Relaxed structures: Pm-3m Ti3AlC(100) on Pm-3m Ti3AlN(100)

1 cell of Ti3AlC(100) on 1 of Ti3AlN(100), with [001] along [010]; the film is strained by −1.3% and −1.3% in the plane and +1.1% along its normal. The learned potential PET-MAD placed the film on the substrate, for up to three pairs of terminations. DFT then relaxed up to 6 Å on each side of the interface, with the rest of the substrate held and the rest of the film rigid, and the same atoms of each slab alone.

The interface (6 Al, 3 C, 3 N and 18 Ti atoms), relaxed in r2SCAN+rVV10:
30
Lattice="4.1096 0 0 0 4.1096 0 0 0 35.84" pbc="T T F"
Ti 2.052 2.057 6.519
Al 0.002 0.002 6.584
Ti 2.056 0 8.54
N 2.056 2.055 8.527
Ti 4.109 2.054 8.537
Al 0.002 0.001 10.598
Ti 2.057 2.056 10.578
Ti 2.058 0.002 12.645
Ti 0.003 2.057 12.626
N 2.057 2.057 12.625
Al 0.004 0.003 14.69
Ti 2.06 2.057 14.683
N 2.06 2.058 16.731
Ti 2.059 0.003 16.753
Ti 0.005 2.058 16.864
Ti 2.06 2.058 18.82
Ti 0.005 0.003 18.947
C 0.005 2.058 19.015
Al 2.06 0.004 21.084
Ti 0.006 2.058 21.077
Ti 0.006 0.004 23.175
C 0.005 2.059 23.173
Ti 2.06 2.058 23.189
Al 2.059 0.005 25.261
Ti 0.007 2.057 25.273
Ti 0.009 0.002 27.357
C 0.003 2.057 27.361
Ti 2.057 2.055 27.357
Al 2.062 0.004 29.327
Ti 0.005 2.058 29.394

The strained slab of Pm-3m Ti3AlC(100) alone (3 Al, 3 C and 9 Ti atoms), relaxed in r2SCAN+rVV10:
15
Lattice="4.1096 0 0 0 4.1096 0 0 0 24" pbc="T T F"
C 0.008 2.062 6.692
Ti 0.008 0.006 6.988
Ti 2.063 2.062 6.989
Al 2.063 0.007 8.937
Ti 0.008 2.062 8.949
Ti 0.009 0.007 11.044
C 0.007 2.062 11.042
Ti 2.062 2.062 11.044
Al 2.062 0.008 13.134
Ti 0.01 2.061 13.146
Ti 0.012 0.005 15.229
C 0.005 2.06 15.233
Ti 2.06 2.059 15.23
Al 2.065 0.008 17.2
Ti 0.008 2.061 17.267

The interface (6 Al, 3 C, 3 N and 18 Ti atoms), relaxed in r2SCAN+rVV10:
30
Lattice="4.1096 0 0 0 4.1096 0 0 0 35.84" pbc="T T F"
N 2.054 2.054 6.501
Ti 2.051 0 6.837
Ti 4.106 2.057 6.834
Al 4.108 0.002 8.693
Ti 2.052 2.058 8.701
Ti 2.054 0.001 10.75
Ti 4.105 2.052 10.749
N 2.051 2.055 10.752
Al 4.107 0 12.799
Ti 2.053 2.053 12.795
Ti 2.054 0 14.846
N 2.052 2.055 14.847
Ti 4.107 2.054 14.846
Al 4.108 0 16.936
Ti 2.054 2.055 16.902
Ti 2.054 0.001 19.004
C 2.053 2.056 18.999
Ti 4.108 2.055 19.004
Al 4.109 0.001 21.097
Ti 2.054 2.056 21.094
Ti 2.054 0.001 23.194
C 2.054 2.056 23.191
Ti 4.109 2.056 23.194
Al 4.107 0.002 25.28
Ti 2.056 2.055 25.293
C 2.051 2.054 27.38
Ti 4.105 2.053 27.377
Ti 2.057 4.109 27.376
Al 0.001 0.002 29.346
Ti 2.053 2.055 29.414

The interface (6 Al, 3 C, 3 N and 18 Ti atoms), relaxed in r2SCAN+rVV10:
30
Lattice="4.1096 0 0 0 4.1096 0 0 0 35.84" pbc="T T F"
Ti 2.052 2.057 6.515
Al 0.002 0.002 6.58
Ti 2.056 0 8.536
N 2.056 2.055 8.523
Ti 4.109 2.054 8.533
Al 0.002 0.001 10.593
Ti 2.057 2.056 10.573
N 2.057 2.056 12.606
Ti 2.057 0.001 12.658
Ti 0.002 2.055 12.658
Al 0.002 0 14.676
Ti 2.057 2.054 14.665
Ti 0.001 2.053 16.705
N 2.056 2.054 16.712
Ti 2.057 4.109 16.705
Ti 2.057 2.053 18.758
Al 0.002 4.108 18.793
Ti 0.001 2.052 20.842
Ti 2.057 4.107 20.842
C 2.056 2.052 20.854
Ti 2.057 2.052 22.948
Al 0.002 4.107 22.953
Ti 4.109 2.051 25.044
Ti 2.059 4.108 25.043
C 2.054 2.053 25.05
Ti 2.056 2.055 27.125
Al 0.002 0.001 27.156
Ti 0.002 2.055 29.078
Ti 2.056 4.108 29.077
C 2.058 2.054 29.378

The strained slab of Pm-3m Ti3AlC(100) alone (3 Al, 3 C and 9 Ti atoms), relaxed in r2SCAN+rVV10:
15
Lattice="4.1096 0 0 0 4.1096 0 0 0 24" pbc="T T F"
Ti 2.057 2.05 6.682
Al 0.002 4.104 6.772
Ti 0 2.049 8.738
C 2.055 2.05 8.747
Ti 2.057 4.104 8.739
Ti 2.057 2.049 10.833
Al 0.001 4.104 10.848
C 2.053 2.05 12.941
Ti 4.108 2.048 12.935
Ti 2.058 4.105 12.934
Ti 2.055 2.051 15.016
Al 0.001 4.107 15.047
Ti 0.001 2.052 16.968
Ti 2.055 4.104 16.968
C 2.057 2.051 17.268
